Relaxed surfaces of CaZn2As2 (P-3m1)

Miller indices refer to the conventional cell with roughly a = 4.2 Å, c = 7.0 Å. A slab's termination, or an adsorbate's site, needn't be the most stable one. Unless it was free, the lattice is the bulk crystal's, which may come from another functional.

A (11-20) slab (12 As, 6 Ca and 12 Zn atoms), relaxed in r2SCAN+rVV10:
30
Lattice="6.8518 0 0 0 7.0984 0 0 0 25.2657" pbc="T T F"
As 1.83 2.308 7.286
As 5.022 4.791 7.286
Ca 0 0 7.528
Zn 4.219 2.525 7.736
Zn 2.633 4.573 7.736
Ca 0 3.549 9.395
As 5.115 1.139 9.529
Zn 2.468 1.245 9.463
Zn 4.384 5.853 9.463
As 1.737 5.959 9.529
Ca 0 0 11.642
Zn 4.326 2.348 11.606
As 1.768 2.379 11.582
As 5.084 4.72 11.582
Zn 2.525 4.75 11.606
Ca 0 3.549 13.624
Zn 2.525 1.201 13.66
As 5.084 1.17 13.684
As 1.768 5.928 13.684
Zn 4.326 5.897 13.66
As 1.737 2.41 15.736
As 5.115 4.688 15.736
Zn 4.384 2.304 15.803
Zn 2.468 4.795 15.803
Ca 0 0 15.87
Zn 2.633 1.024 17.529
Zn 4.219 6.074 17.529
Ca 0 3.549 17.738
As 5.022 1.242 17.98
As 1.83 5.857 17.98

A (11-20) slab (18 As, 9 Ca and 18 Zn atoms), relaxed in r2SCAN+rVV10 with the first 15 atoms held:
45
Lattice="6.8518 0 0 0 7.0984 0 0 0 31.4131" pbc="T T F"
Zn 2.531 1.183 13.657
As 5.1 1.183 13.657
Ca 0 3.549 13.657
As 1.752 5.915 13.657
Zn 4.321 5.915 13.657
Ca 0 0 15.707
As 1.752 2.366 15.707
Zn 4.321 2.366 15.707
Zn 2.531 4.732 15.707
As 5.1 4.732 15.707
Zn 2.531 1.183 17.756
As 5.1 1.183 17.756
Ca 0 3.549 17.756
As 1.752 5.915 17.756
Zn 4.321 5.915 17.756
As 1.831 2.307 7.269
As 5.021 4.791 7.269
Ca 0 0 7.517
Zn 4.219 2.526 7.719
Zn 2.633 4.572 7.719
Ca 0 3.549 9.384
As 5.109 1.144 9.517
Zn 2.465 1.247 9.451
Zn 4.387 5.851 9.451
As 1.742 5.955 9.517
Ca 0 0 11.604
As 1.767 2.369 11.575
Zn 4.321 2.362 11.588
Zn 2.531 4.736 11.588
As 5.085 4.729 11.575
Ca 0 0 19.809
As 1.767 2.369 19.838
Zn 4.321 2.362 19.825
Zn 2.531 4.736 19.825
As 5.085 4.729 19.838
As 5.109 1.144 21.897
As 1.742 5.955 21.897
Zn 2.465 1.247 21.962
Ca 0 3.549 22.029
Zn 4.387 5.851 21.962
Zn 4.219 2.526 23.694
Zn 2.633 4.572 23.694
Ca 0 0 23.896
As 1.831 2.307 24.144
As 5.021 4.791 24.144
